Relaxed surfaces of In3Ag10Hg3 (P-3m1)

Miller indices refer to the conventional cell with roughly a = 6.0 Å, c = 19.5 Å. A slab's termination, or an adsorbate's site, needn't be the most stable one. Unless it was free, the lattice is the bulk crystal's, which may come from another functional.

A (0001) slab (20 Ag, 6 Hg and 6 In atoms), relaxed in RPBE:
32
Lattice="6.2033 0 0 -3.1017 5.3723 0 0 0 31.6995" pbc="T T F"
Hg 1.543 0.891 6.822
Hg 4.66 0.891 6.822
Hg 3.102 3.591 6.822
Ag 0 3.582 7.463
Ag 0 1.781 9.768
In 3.102 1.791 9.827
Ag -1.56 4.482 9.768
Ag 1.56 4.482 9.768
Ag 1.512 0.873 12.213
Ag 4.691 0.873 12.213
In 0 3.582 12.234
Ag 3.102 3.626 12.213
Ag 0 1.755 14.641
In 3.102 1.791 14.645
Ag -1.582 4.495 14.641
Ag 1.582 4.495 14.641
Ag 1.52 0.877 17.059
Ag 4.684 0.877 17.059
In 0 3.582 17.055
Ag 3.102 3.617 17.059
Ag 0 1.746 19.486
In 3.102 1.791 19.465
Ag -1.59 4.499 19.486
Ag 1.59 4.499 19.486
Ag 1.542 0.89 21.931
Ag 4.661 0.89 21.931
In 0 3.582 21.873
Ag 3.102 3.592 21.931
Ag 3.102 1.791 24.237
Hg 0 1.782 24.877
Hg -1.559 4.481 24.877
Hg 1.559 4.481 24.877

A (0001) slab with S added as an adsorbate (20 Ag, 6 Hg, 6 In and 1 S atoms), relaxed in RPBE with the first 24 atoms held:
33
Lattice="6.2033 0 0 -3.1017 5.3723 0 0 0 31.6995" pbc="T T F"
Hg 1.543 0.891 5.572
Hg 4.66 0.891 5.572
Hg 3.102 3.591 5.572
Ag 0 3.582 6.213
Ag 0 1.781 8.518
Ag -1.56 4.482 8.518
Ag 1.56 4.482 8.518
In 3.102 1.791 8.577
Ag 1.512 0.873 10.963
Ag 4.691 0.873 10.963
In 0 3.582 10.984
Ag 3.102 3.626 10.963
Ag 0 1.755 13.391
In 3.102 1.791 13.395
Ag -1.582 4.495 13.391
Ag 1.582 4.495 13.391
Ag 1.52 0.877 15.809
Ag 4.684 0.877 15.809
In 0 3.582 15.805
Ag 3.102 3.617 15.809
Ag 0 1.746 18.236
In 3.102 1.791 18.215
Ag -1.59 4.499 18.236
Ag 1.59 4.499 18.236
Ag 1.571 0.888 20.646
Ag 4.634 0.888 20.645
Ag 3.101 3.576 20.781
In -0.001 3.657 20.786
Hg -0.003 1.42 23.136
Ag 3.106 1.621 23.096
Hg 1.705 3.864 24.226
Hg -1.722 3.869 24.297
S 3.114 0.031 25.182

A (0001) slab with S added as an adsorbate (20 Ag, 6 Hg, 6 In and 1 S atoms), relaxed in RPBE with the first 24 atoms held:
33
Lattice="6.2033 0 0 -3.1017 5.3723 0 0 0 31.6995" pbc="T T F"
Hg 1.543 0.891 5.572
Hg 4.66 0.891 5.572
Hg 3.102 3.591 5.572
Ag 0 3.582 6.213
Ag 0 1.781 8.518
Ag -1.56 4.482 8.518
Ag 1.56 4.482 8.518
In 3.102 1.791 8.577
Ag 1.512 0.873 10.963
Ag 4.691 0.873 10.963
In 0 3.582 10.984
Ag 3.102 3.626 10.963
Ag 0 1.755 13.391
In 3.102 1.791 13.395
Ag -1.582 4.495 13.391
Ag 1.582 4.495 13.391
Ag 1.52 0.877 15.809
Ag 4.684 0.877 15.809
In 0 3.582 15.805
Ag 3.102 3.617 15.809
Ag 0 1.746 18.236
In 3.102 1.791 18.215
Ag -1.59 4.499 18.236
Ag 1.59 4.499 18.236
Ag 1.586 0.876 20.646
Ag 4.617 0.876 20.646
Ag 3.102 3.562 20.743
In 0 3.633 20.817
Hg 0 1.429 23.104
Ag 3.102 1.567 23.101
Hg -1.369 4.635 24.386
Hg 1.369 4.635 24.386
S 3.102 3.059 25.232

A (0001) slab (20 Ag, 6 Hg and 6 In atoms), relaxed in RPBE with the first 24 atoms held:
32
Lattice="6.2033 0 0 -3.1017 5.3723 0 0 0 31.6995" pbc="T T F"
Hg 1.543 0.891 5.572
Hg 4.66 0.891 5.572
Hg 3.102 3.591 5.572
Ag 0 3.582 6.213
Ag 0 1.781 8.518
Ag -1.56 4.482 8.518
Ag 1.56 4.482 8.518
In 3.102 1.791 8.577
Ag 1.512 0.873 10.963
Ag 4.691 0.873 10.963
In 0 3.582 10.984
Ag 3.102 3.626 10.963
Ag 0 1.755 13.391
In 3.102 1.791 13.395
Ag -1.582 4.495 13.391
Ag 1.582 4.495 13.391
Ag 1.52 0.877 15.809
Ag 4.684 0.877 15.809
In 0 3.582 15.805
Ag 3.102 3.617 15.809
Ag 0 1.746 18.236
In 3.102 1.791 18.215
Ag -1.59 4.499 18.236
Ag 1.59 4.499 18.236
Ag 1.545 0.852 20.675
Ag 4.658 0.852 20.675
Ag 3.102 3.553 20.667
In 0 3.6 20.828
Ag 3.102 1.65 22.953
Hg 0 0.722 23.293
Hg -1.504 3.61 24.608
Hg 1.504 3.61 24.608
